Relaxed structures from a DFT study of interstitial H near the interface of SiO2 on Si(111)

They can include metastable forms and reference structures, such as a clean host or a free molecule. Learned potentials proposed many of the starting structures, and made any amorphous part.

A periodic cell (H7O85Si182, charge +1), relaxed in r2SCAN:
274
Lattice="11.5491 0 0 0 13.3358 0 -0.2515 0.7446 30.4363" pbc="T T T"
Si 9.517 3.623 0.548
Si 7.591 0.208 0.644
Si 11.434 0.264 0.683
Si 1.943 3.453 0.727
Si 0.014 6.88 0.726
Si 3.736 6.923 0.724
Si 1.857 10.287 0.698
Si 5.587 10.356 0.669
Si 3.774 0.4 0.773
Si 5.655 3.599 0.804
Si 9.571 10.267 0.818
Si 7.606 6.833 0.853
Si 7.551 9.154 1.328
Si 7.628 2.467 1.391
Si 11.44 2.503 1.404
Si 1.848 12.524 1.433
Si 1.883 5.714 1.49
Si 9.599 5.797 1.492
Si 3.747 9.146 1.5
Si 11.512 9.123 1.474
Si 5.659 12.53 1.509
Si 9.523 12.508 1.517
Si 5.639 5.812 1.58
Si 3.803 2.506 1.751
Si 7.614 9.159 3.749
Si 7.633 2.47 3.784
Si 11.463 2.484 3.796
Si 9.579 5.796 3.846
Si 11.47 9.141 3.837
Si 1.844 12.498 3.81
Si 1.863 5.769 3.852
Si 5.673 5.817 3.911
Si 3.768 9.153 3.85
Si 5.683 12.501 3.863
Si 9.539 12.48 3.869
Si 3.782 2.487 4.04
Si 9.546 1.378 4.615
Si 7.63 4.694 4.601
Si 11.481 4.684 4.645
Si 1.847 8.013 4.606
Si 9.528 8.037 4.591
Si 5.702 8.056 4.622
Si 3.754 11.38 4.632
Si 7.606 11.36 4.61
Si 11.477 11.37 4.613
Si 1.815 1.363 4.656
Si 5.732 1.368 4.679
Si 3.768 4.717 4.732
Si 1.827 1.358 7.016
Si 5.723 1.361 7.022
Si 9.549 1.369 6.979
Si 7.634 4.703 6.963
Si 11.481 4.694 6.996
Si 1.85 8.027 6.964
Si 9.541 8.039 6.967
Si 5.71 8.053 6.984
Si 3.765 11.375 6.995
Si 7.624 11.358 6.975
Si 11.471 11.368 6.974
Si 3.775 4.71 7.058
Si 7.637 0.238 7.778
Si 11.452 0.243 7.792
Si 3.773 0.261 7.789
Si 1.843 3.584 7.796
Si 5.72 3.593 7.773
Si 9.547 3.592 7.761
Si 3.778 6.942 7.777
Si 7.621 6.925 7.77
Si 11.473 6.927 7.755
Si 1.835 10.246 7.757
Si 5.696 10.268 7.778
Si 9.549 10.257 7.771
Si 1.851 3.588 10.143
Si 5.732 3.592 10.118
Si 9.552 3.596 10.11
Si -0.061 6.93 10.119
Si 3.783 6.931 10.126
Si 7.625 6.93 10.14
Si 1.832 10.239 10.113
Si 5.704 10.266 10.137
Si 9.556 10.261 10.14
Si 7.633 13.574 10.131
Si 3.777 0.26 10.157
Si 11.451 13.576 10.152
Si -0.089 2.477 10.897
Si 3.8 2.509 10.898
Si 7.647 2.461 10.897
Si 1.863 5.813 10.917
Si 5.693 5.804 10.918
Si 9.563 5.824 10.889
Si 3.767 9.153 10.89
Si 7.632 9.159 10.925
Si 1.838 12.455 10.893
Si 5.707 12.48 10.942
Si -0.087 9.136 10.952
Si 9.527 12.472 10.973
Si -0.08 2.48 13.241
Si 3.819 2.536 13.246
Si 7.666 2.457 13.246
Si 9.584 5.828 13.237
Si 3.765 9.15 13.231
Si 1.834 12.439 13.24
Si 1.88 5.812 13.281
Si 5.691 5.793 13.279
Si -0.096 9.128 13.332
Si 7.641 9.164 13.29
Si 5.709 12.481 13.31
Si 9.506 12.48 13.349
Si 1.888 1.365 13.854
Si 7.667 4.691 13.944
Si 5.718 1.397 14.031
Si -0.053 4.699 14.029
Si 5.697 8.04 13.961
Si 3.769 11.354 14.038
Si 9.575 1.381 14.13
Si 1.869 8.031 14.063
Si 9.513 8.008 14.139
Si -0.116 11.366 14.081
Si 3.772 4.723 14.19
Si 7.59 11.35 14.204
Si 1.932 1.343 16.138
Si 7.699 4.656 16.259
Si 5.694 8.038 16.278
Si 5.717 1.408 16.374
Si -0.018 4.713 16.376
Si 1.885 8.034 16.419
Si 3.742 11.34 16.387
Si 11.38 11.36 16.441
Si 9.609 1.403 16.524
Si 9.477 7.944 16.535
Si 3.777 4.729 16.638
Si 7.55 11.33 16.631
Si 3.801 13.581 17.044
Si 1.77 10.272 17.114
Si 0.072 13.62 17.083
Si 1.815 3.454 17.155
Si 5.805 3.636 17.164
Si 9.621 3.675 17.248
Si 7.451 6.787 17.169
Si -0.039 6.927 17.176
Si 7.609 13.644 17.187
Si 3.853 7.043 17.318
Si 5.558 10.15 17.294
Si 9.495 10.16 17.317
H 3.755 13.615 18.524
O 0.55 0.458 18.665
O 1.518 3.009 18.736
O 6.92 6.465 18.725
O 1.66 10.309 18.748
O 7.422 0.543 18.814
O 6.152 3.865 18.773
O 9.742 3.906 18.889
O 4.135 7.426 18.925
O 5.244 9.839 18.908
O 9.564 9.941 18.966
Si 0.165 6.825 19.505
Si 1.2 1.647 19.556
Si 6.571 5.164 19.658
H 1.202 5.838 19.886
Si 4.538 8.71 19.868
O 10.247 6.286 20.047
O 0.598 8.286 20.125
O 7.977 11.673 20.079
Si 9.53 4.827 20.218
Si 1.619 9.556 20.168
Si 8.035 13.281 20.166
O 2.551 1.122 20.272
Si 8.906 10.384 20.374
O 9.549 13.79 20.355
O 7.936 4.895 20.48
O 3.144 9.176 20.547
O 0.134 1.926 20.733
O 5.316 5.365 20.678
O 5.539 8.465 21.144
O 7.995 9.241 21.057
O 1.123 10.64 21.251
Si 10.649 0.905 21.442
O 10.049 10.748 21.437
O 7.214 13.785 21.431
O 4.786 1.43 21.544
O 10.163 4.176 21.537
Si 3.186 1.498 21.698
O -0.127 12.918 21.948
Si 6.715 9.154 22.043
Si -0.116 11.305 22.021
O 2.733 2.992 22.147
Si 5.201 5.512 22.283
Si 6.037 0.891 22.397
O 1.403 6.813 22.569
O 6.296 10.628 22.579
O 10.025 1.787 22.659
O 6.654 6.093 22.679
O 3.955 6.45 22.76
O 2.671 13.801 22.848
Si 10.448 3.351 22.878
H 0.588 7.175 22.922
O 5.128 4.111 23.094
O 0.438 3.43 23.279
O 5.55 12.992 23.294
O 6.617 2.006 23.399
Si 2.006 3.408 23.54
O 7.104 8.415 23.457
Si 2.564 6.355 23.603
O -0.016 10.865 23.564
Si 6.018 11.57 23.852
Si 7.031 6.898 24.01
O 9.699 4.023 24.131
O 2.459 4.83 24.1
Si 6.006 3.278 24.157
Si 2.292 0.727 24.406
O 2.376 2.313 24.675
O 8.426 6.34 24.651
O 0.767 13.625 24.675
O 7.23 4.066 24.831
O 4.815 11.044 24.79
O 7.32 11.757 24.828
H 9.863 13.098 24.835
O 2.287 10.883 24.949
O 2.381 7.191 24.994
Si 0.705 10.598 24.965
Si 8.653 4.771 25.069
O 5.8 6.617 25.053
O 0.552 9.042 25.319
O 5.044 2.849 25.384
O 3.314 13.25 25.36
Si 3.543 11.663 25.571
Si 11.109 13.083 25.597
Si 1.473 7.957 26.081
O -0.001 11.573 26.055
Si 7.499 11.984 26.414
O 9.116 4.659 26.621
Si 5.724 6.287 26.638
O 7.484 13.538 26.838
Si 5.082 3.267 26.941
O 0.351 7.132 26.948
O 8.925 11.309 26.868
O 10.911 13.976 26.926
O 5.794 4.727 27.059
O 7.008 7.107 27.163
O 2.46 8.616 27.189
O 6.373 11.209 27.244
O 3.763 11.437 27.164
O 4.345 6.814 27.26
O 3.607 3.31 27.575
O 5.898 2.143 27.766
O 8.468 2.413 27.787
O 10.651 9.388 27.811
O 10.913 3.13 27.894
Si 9.402 3.713 27.901
Si 7.283 1.357 27.958
O 1.534 1.739 27.967
O 9.458 7.082 28.048
Si 3.741 8.086 28.026
Si 9.315 10.254 28.001
Si 5.011 10.832 27.996
Si -0.065 1.625 28.057
Si 10.917 7.771 28.063
O 4.88 9.227 28.078
Si 7.963 7.635 28.313
O 8.104 9.27 28.374
Si 2.676 2.628 28.692
H 9.845 12.158 29.195
O 9.17 4.46 29.325
O 9.517 11.26 29.394
O 7.353 14.038 29.438
O 11.016 0.923 29.459
O -0.001 7.596 29.526
O 3.339 7.661 29.52
O 5.084 11.399 29.499
O 3.519 1.58 29.61
O 1.98 3.816 29.57
H 1.603 10.987 29.64
O 7.282 7.196 29.684
H 5.241 4.366 29.759

A periodic cell (H7O85Si182, charge +1), relaxed in r2SCAN:
274
Lattice="11.5491 0 0 0 13.3358 0 -0.2515 0.7446 30.4363" pbc="T T T"
Si 9.564 3.649 0.543
Si 11.443 0.3 0.676
Si 1.957 3.461 0.718
Si 0.032 6.903 0.724
Si 3.757 6.947 0.715
Si 1.851 10.286 0.682
Si 5.603 10.32 0.67
Si 9.549 10.271 0.654
Si 7.627 0.218 0.789
Si 3.771 0.397 0.777
Si 5.649 3.614 0.787
Si 7.615 6.856 0.834
Si 7.645 2.513 1.356
Si 11.463 2.519 1.429
Si 7.577 9.164 1.356
Si 11.48 9.152 1.436
Si 1.844 12.521 1.423
Si 1.903 5.727 1.472
Si 9.609 5.821 1.481
Si 3.74 9.161 1.508
Si 5.651 12.509 1.493
Si 9.575 12.468 1.513
Si 5.655 5.827 1.569
Si 3.813 2.507 1.744
Si 7.64 2.47 3.77
Si 11.471 2.499 3.81
Si 1.873 5.776 3.837
Si 9.584 5.805 3.834
Si 11.464 9.148 3.803
Si 7.609 9.156 3.756
Si 1.842 12.501 3.801
Si 5.679 5.821 3.901
Si 3.767 9.155 3.853
Si 5.691 12.499 3.858
Si 9.547 12.48 3.864
Si 3.786 2.493 4.034
Si 9.553 1.379 4.606
Si 7.636 4.7 4.587
Si 11.488 4.699 4.641
Si 1.837 8.02 4.591
Si 9.532 8.044 4.586
Si 5.701 8.057 4.626
Si 3.753 11.383 4.624
Si 7.612 11.358 4.608
Si 11.481 11.366 4.609
Si 1.821 1.364 4.653
Si 5.736 1.37 4.664
Si 3.774 4.723 4.724
Si 1.83 1.358 7.012
Si 5.727 1.361 7.012
Si 9.549 1.371 6.972
Si 3.778 4.712 7.05
Si 7.637 4.7 6.952
Si 11.484 4.701 6.991
Si 1.847 8.028 6.951
Si 9.543 8.039 6.961
Si 5.707 8.05 6.983
Si 3.768 11.377 6.988
Si 7.626 11.36 6.972
Si 11.472 11.367 6.968
Si 1.837 10.245 7.749
Si 7.639 0.24 7.773
Si 11.452 0.243 7.783
Si 3.776 0.262 7.782
Si 1.845 3.586 7.788
Si 5.722 3.593 7.764
Si 9.55 3.594 7.752
Si 3.774 6.942 7.772
Si 7.622 6.924 7.761
Si 11.473 6.931 7.755
Si 5.697 10.268 7.772
Si 9.55 10.256 7.766
Si 1.85 3.587 10.135
Si 5.732 3.59 10.109
Si 9.552 3.596 10.103
Si -0.062 6.929 10.117
Si 3.779 6.929 10.121
Si 7.624 6.926 10.131
Si 1.832 10.236 10.107
Si 5.703 10.264 10.131
Si 9.554 10.259 10.135
Si 7.632 13.573 10.126
Si 11.45 13.575 10.144
Si 3.778 0.259 10.151
Si -0.09 2.475 10.889
Si 3.799 2.507 10.89
Si 7.647 2.46 10.891
Si 1.861 5.811 10.914
Si 5.691 5.802 10.911
Si 9.562 5.822 10.885
Si -0.089 9.134 10.948
Si 3.766 9.15 10.885
Si 7.63 9.155 10.918
Si 1.837 12.453 10.884
Si 5.706 12.477 10.936
Si 9.526 12.469 10.966
Si -0.083 2.475 13.233
Si 3.816 2.532 13.237
Si 7.663 2.454 13.24
Si 9.58 5.824 13.234
Si 3.762 9.145 13.227
Si 1.83 12.434 13.232
Si 1.876 5.808 13.278
Si 5.688 5.787 13.273
Si -0.101 9.123 13.328
Si 7.637 9.157 13.284
Si 5.706 12.476 13.304
Si 9.502 12.476 13.342
Si 1.885 1.36 13.846
Si 7.662 4.687 13.942
Si 5.714 1.393 14.021
Si -0.058 4.694 14.024
Si 5.694 8.033 13.958
Si 3.765 11.349 14.032
Si 9.572 1.376 14.122
Si 1.864 8.026 14.059
Si 9.507 8.002 14.138
Si 11.429 11.362 14.074
Si 3.768 4.717 14.185
Si 7.587 11.343 14.197
Si 1.926 1.335 16.13
Si 7.691 4.647 16.258
Si 5.688 8.027 16.277
Si 5.711 1.4 16.363
Si -0.025 4.704 16.372
Si 1.877 8.027 16.415
Si 3.735 11.333 16.38
Si 11.372 11.352 16.434
Si 9.604 1.396 16.517
Si 9.467 7.932 16.536
Si 3.771 4.719 16.632
Si 7.544 11.318 16.624
Si 3.795 13.574 17.037
Si 1.809 3.445 17.149
Si 1.763 10.266 17.108
Si 0.067 13.611 17.074
Si 5.799 3.624 17.161
Si 9.615 3.666 17.245
Si 7.439 6.773 17.179
Si -0.046 6.918 17.172
Si 7.603 13.634 17.171
Si 3.844 7.033 17.312
Si 5.549 10.141 17.287
Si 9.49 10.149 17.316
H 3.751 13.612 18.517
O 1.513 3.001 18.729
O 6.902 6.443 18.733
O 1.649 10.308 18.742
O 0.547 13.783 18.655
O 7.41 0.53 18.796
O 6.143 3.845 18.772
O 9.735 3.898 18.886
O 4.123 7.413 18.921
O 5.228 9.83 18.9
O 9.563 9.931 18.966
Si 1.191 1.639 19.548
Si 0.147 6.822 19.502
Si 6.558 5.138 19.666
H 1.178 5.835 19.899
Si 4.521 8.701 19.859
O 10.223 6.286 20.033
O 0.578 8.286 20.115
O 7.965 11.657 20.065
Si 8.026 13.265 20.145
Si 9.522 4.821 20.213
Si 1.603 9.553 20.161
O 2.539 1.114 20.27
O 9.542 13.77 20.331
Si 8.898 10.374 20.371
O 7.928 4.873 20.484
O 3.128 9.167 20.538
O 0.117 1.919 20.717
O 5.303 5.318 20.692
O 5.524 8.453 21.132
O 7.983 9.231 21.053
O 1.106 10.637 21.245
Si 10.63 0.897 21.423
O 10.034 10.744 21.441
O 7.205 13.772 21.408
O 4.78 1.433 21.532
O 10.176 4.185 21.531
Si 3.18 1.5 21.689
O -0.142 12.918 21.942
Si 6.697 9.146 22.03
Si -0.129 11.305 22.02
O 2.728 2.999 22.128
Si 5.18 5.489 22.296
Si 6.035 0.889 22.375
O 9.985 1.785 22.627
O 1.394 6.872 22.568
O 6.272 10.621 22.56
O 6.634 6.074 22.677
O 3.937 6.438 22.758
O 2.671 13.81 22.848
Si 10.44 3.336 22.863
H 0.598 7.27 22.927
O 5.098 4.106 23.146
O 0.428 3.358 23.274
O 5.553 12.996 23.285
O 6.631 2.012 23.36
O 7.075 8.406 23.447
Si 1.997 3.405 23.523
Si 2.541 6.372 23.598
O -0.018 10.876 23.564
Si 6.016 11.568 23.833
Si 7.014 6.89 24
O 9.704 4.02 24.119
O 2.398 4.843 24.072
Si 6.017 3.254 24.16
Si 2.305 0.743 24.41
O 8.42 6.338 24.621
O 2.416 2.332 24.663
O 0.777 13.662 24.687
O 7.238 4.051 24.828
O 4.827 11.054 24.794
O 7.336 11.745 24.786
H 9.882 13.109 24.832
O 2.299 10.905 24.928
Si 8.655 4.777 25.048
O 2.373 7.189 25
Si 0.715 10.621 24.964
O 5.792 6.597 25.052
O 0.569 9.066 25.321
O 5.11 2.755 25.408
O 3.33 13.265 25.361
Si 3.551 11.675 25.569
Si 11.121 13.102 25.607
Si 1.479 7.977 26.088
O 0.028 11.6 26.056
Si 7.552 11.976 26.363
O 9.108 4.675 26.604
Si 5.733 6.248 26.635
O 7.585 13.567 26.748
O 8.944 11.303 26.844
O 10.903 0.673 26.924
Si 5.106 3.221 26.95
O 5.796 4.682 27.046
O 0.349 7.183 26.964
O 7.05 6.999 27.153
O 2.498 8.623 27.172
O 6.378 11.342 27.245
O 3.769 11.444 27.163
O 4.37 6.79 27.278
O 3.64 3.264 27.582
Si 7.358 1.375 27.838
O 5.946 2.107 27.814
O 8.515 2.444 27.841
O 10.959 3.18 27.808
O 1.554 1.735 27.931
Si 9.458 3.763 27.885
O 10.628 9.433 27.891
Si -0.048 1.666 28.032
Si 3.787 8.102 27.998
O 4.942 9.233 27.976
Si 5.037 10.842 27.97
O 9.477 7.092 28.078
Si 10.917 7.825 28.086
Si 9.273 10.305 28.076
O 8.043 9.255 28.208
Si 7.969 7.638 28.276
Si 2.682 2.606 28.69
O 9.242 4.485 29.318
H 8.01 13.075 29.288
O 9.291 11.236 29.42
O 7.482 13.896 29.366
O 11.029 1.079 29.468
O 0.032 7.597 29.531
O 3.4 7.732 29.511
O 5.11 11.352 29.494
O 3.522 1.556 29.608
O 1.988 3.797 29.562
H 1.632 10.996 29.626
H 5.234 4.377 29.742
O 7.282 7.241 29.665

A periodic cell (H7O85Si182, charge -1), relaxed in r2SCAN:
274
Lattice="11.5491 0 0 0 13.3358 0 -0.2515 0.7446 30.4363" pbc="T T T"
Si 7.46 0.247 0.609
Si 9.539 3.622 0.581
Si 9.606 10.2 0.634
Si 11.501 0.337 0.686
Si 1.933 3.469 0.74
Si 0.018 6.923 0.727
Si 5.597 10.345 0.715
Si 3.725 0.393 0.768
Si 5.66 3.616 0.821
Si 7.606 6.855 0.834
Si 3.74 6.952 0.754
Si 1.833 10.292 0.756
Si 9.503 12.51 0.838
Si 7.588 9.168 1.347
Si 7.621 2.477 1.406
Si 11.453 2.53 1.485
Si 1.88 5.734 1.481
Si 9.601 5.815 1.483
Si 11.489 9.14 1.541
Si 3.74 9.169 1.539
Si 1.832 12.525 1.498
Si 5.609 12.535 1.543
Si 5.646 5.83 1.577
Si 3.801 2.508 1.734
Si 9.542 12.494 3.612
Si 7.654 2.471 3.795
Si 9.58 5.817 3.843
Si 7.616 9.186 3.754
Si 11.449 2.496 3.851
Si 1.859 5.787 3.852
Si 5.685 5.834 3.912
Si 3.769 9.161 3.886
Si 11.476 9.168 3.881
Si 1.832 12.493 3.859
Si 5.682 12.496 3.887
Si 3.783 2.494 4.031
Si 9.545 1.31 4.593
Si 7.638 4.699 4.601
Si 1.843 8.025 4.63
Si 5.716 8.073 4.635
Si 9.527 8.056 4.598
Si 7.668 11.408 4.571
Si 11.406 11.419 4.598
Si 1.817 1.373 4.667
Si 5.736 1.376 4.67
Si 3.772 4.729 4.717
Si 11.478 4.702 4.658
Si 3.752 11.39 4.665
Si 7.625 11.372 6.939
Si 1.829 1.37 7.024
Si 5.725 1.373 7.017
Si 9.548 1.379 6.955
Si 3.777 4.723 7.049
Si 7.639 4.718 6.964
Si 11.479 4.717 7.006
Si 1.855 8.038 6.983
Si 5.712 8.065 6.994
Si 9.539 8.055 6.973
Si 3.766 11.38 7.019
Si 11.466 11.383 6.956
Si 7.642 0.246 7.767
Si 3.776 0.274 7.794
Si 11.445 0.254 7.788
Si 1.844 3.599 7.797
Si 5.722 3.605 7.768
Si 9.548 3.596 7.758
Si 7.624 6.937 7.78
Si 11.471 6.946 7.767
Si 3.783 6.951 7.786
Si 1.825 10.263 7.761
Si 5.708 10.284 7.782
Si 9.545 10.279 7.764
Si 7.632 0.25 10.12
Si 11.451 0.257 10.148
Si 1.852 3.604 10.144
Si 5.731 3.607 10.114
Si 9.553 3.612 10.108
Si -0.061 6.946 10.127
Si 3.784 6.942 10.133
Si 7.626 6.943 10.148
Si 1.831 10.253 10.113
Si 5.707 10.278 10.139
Si 9.554 10.277 10.133
Si 3.779 0.275 10.161
Si -0.09 2.492 10.9
Si 3.801 2.524 10.904
Si 7.646 2.472 10.891
Si 1.863 5.827 10.925
Si 5.694 5.816 10.926
Si 9.566 5.836 10.897
Si 3.767 9.167 10.891
Si 7.635 9.175 10.93
Si 1.837 12.47 10.894
Si 5.709 12.493 10.945
Si -0.088 9.154 10.951
Si 9.527 12.487 10.97
Si -0.081 2.495 13.245
Si 7.663 2.47 13.239
Si 9.589 5.842 13.243
Si 3.763 9.165 13.23
Si 1.834 12.456 13.241
Si 3.819 2.551 13.253
Si 1.88 5.825 13.289
Si 5.691 5.806 13.286
Si -0.095 9.144 13.328
Si 7.644 9.18 13.293
Si 5.71 12.496 13.313
Si 9.505 12.496 13.346
Si 1.887 1.381 13.865
Si 7.67 4.704 13.941
Si 5.72 1.412 14.039
Si -0.052 4.711 14.046
Si 5.695 8.058 13.959
Si 3.769 11.369 14.042
Si 9.569 1.397 14.13
Si 1.867 8.045 14.068
Si 9.519 8.025 14.139
Si -0.117 11.381 14.08
Si 3.77 4.738 14.204
Si 7.592 11.366 14.208
Si 1.925 1.356 16.15
Si 7.703 4.673 16.253
Si 5.694 8.061 16.273
Si 5.717 1.426 16.384
Si -0.016 4.723 16.398
Si 1.885 8.049 16.423
Si 3.743 11.357 16.391
Si 11.379 11.374 16.438
Si 9.596 1.422 16.525
Si 9.491 7.965 16.531
Si 7.553 11.347 16.635
Si 3.772 4.745 16.654
Si 7.465 6.817 17.139
Si 1.77 10.287 17.117
Si 0.054 13.633 17.076
Si 3.799 13.598 17.053
Si 1.813 3.457 17.185
Si 5.808 3.66 17.164
Si -0.035 6.94 17.196
Si 7.605 13.658 17.207
Si 9.617 3.691 17.263
Si 3.857 7.067 17.324
Si 5.562 10.17 17.298
Si 9.498 10.177 17.326
H 3.758 13.631 18.533
O 0.497 0.46 18.667
O 6.943 6.512 18.698
O 7.419 0.544 18.836
O 1.517 2.991 18.763
O 6.172 3.902 18.769
O 1.653 10.319 18.752
O 9.73 3.918 18.907
O 4.135 7.47 18.927
O 5.256 9.869 18.917
O 9.573 9.957 18.976
Si 0.182 6.832 19.527
Si 1.169 1.626 19.571
Si 6.579 5.22 19.631
H 1.232 5.852 19.892
Si 4.547 8.745 19.879
O 10.277 6.278 20.082
O 0.616 8.293 20.144
O 7.975 11.671 20.097
Si 9.522 4.837 20.24
Si 1.623 9.576 20.178
Si 8.019 13.279 20.195
O 2.499 1.041 20.276
Si 8.911 10.386 20.388
O 9.53 13.791 20.396
O 7.928 4.953 20.476
O 5.306 5.474 20.605
O 3.152 9.213 20.554
O 0.111 1.915 20.753
O 8.002 9.234 21.058
O 5.542 8.5 21.157
O 1.119 10.662 21.252
Si 10.633 0.898 21.481
O 4.735 1.321 21.529
O 10.05 10.74 21.456
O 7.189 13.775 21.456
O 10.098 4.159 21.568
Si 3.139 1.405 21.704
O -0.148 12.908 21.984
O 2.693 2.904 22.136
Si 6.733 9.162 22.065
Si -0.117 11.295 22.056
Si 5.181 5.558 22.213
Si 5.986 0.838 22.416
O 1.352 6.783 22.636
O 6.344 10.632 22.619
O 10.019 1.78 22.7
O 6.618 6.13 22.658
O 3.921 6.458 22.719
Si 10.419 3.351 22.916
O 5.126 4.098 22.894
O 2.626 13.72 22.859
H 0.602 7.227 23.037
O 0.417 3.471 23.263
O 5.537 12.941 23.326
O 6.501 1.975 23.419
Si 1.983 3.359 23.526
O 7.127 8.413 23.467
Si 2.562 6.313 23.611
O 0.002 10.816 23.581
Si 6.051 11.546 23.918
O 2.503 4.769 24.05
Si 7.009 6.894 24.012
Si 5.908 3.315 24.065
O 9.678 3.995 24.182
Si 2.254 0.658 24.424
O 8.394 6.306 24.64
O 2.301 2.251 24.655
O 7.164 4.064 24.716
O 0.745 13.532 24.708
O 4.837 11 24.826
O 7.341 11.759 24.886
O 5.762 6.639 25.039
O 2.43 7.101 25.026
Si 0.734 10.528 24.983
O 2.313 10.842 24.953
H 9.866 13.037 24.964
Si 8.578 4.734 25.077
O 4.839 3.061 25.244
O 0.62 8.951 25.265
O 3.317 13.213 25.358
Si 3.558 11.627 25.597
Si 11.126 12.998 25.701
Si 1.507 7.885 26.097
O 0.036 11.478 26.089
Si 7.57 11.963 26.487
O 8.943 4.585 26.642
Si 5.732 6.272 26.627
Si 5.051 3.312 26.83
O 8.973 11.27 26.903
O 7.603 13.515 26.906
O 5.844 4.712 26.993
O 0.403 7.04 26.958
O 11.018 13.904 27.022
O 7.062 6.992 27.128
O 2.489 8.58 27.183
O 3.771 11.422 27.189
O 4.375 6.785 27.303
O 6.381 11.257 27.291
O 5.899 2.078 27.375
O 10.642 9.254 27.596
O 1.624 1.946 27.684
O 10.862 3.131 27.694
O 3.695 3.427 27.665
Si 9.362 3.679 27.926
Si 7.203 1.348 27.951
Si 0.057 1.72 27.979
O 8.411 2.393 28.01
Si 10.93 7.712 28.037
Si 3.773 8.081 28.04
O 4.915 9.215 28.03
Si 9.36 10.158 28.011
Si 5.031 10.824 28.024
O 9.493 6.968 28.082
O 8.082 9.17 28.133
Si 7.998 7.569 28.271
Si 2.676 2.688 28.665
O 6.831 0.854 29.432
O 9.275 4.447 29.352
O 9.631 10.783 29.45
O -0.065 1.269 29.504
O 0 7.66 29.521
O 3.369 7.706 29.542
O 5.058 11.342 29.539
O 3.406 1.563 29.591
O 1.935 3.83 29.57
O 7.296 7.21 29.663
H 1.591 10.998 29.698
H 9.25 13.276 29.72
H 5.263 4.374 29.772
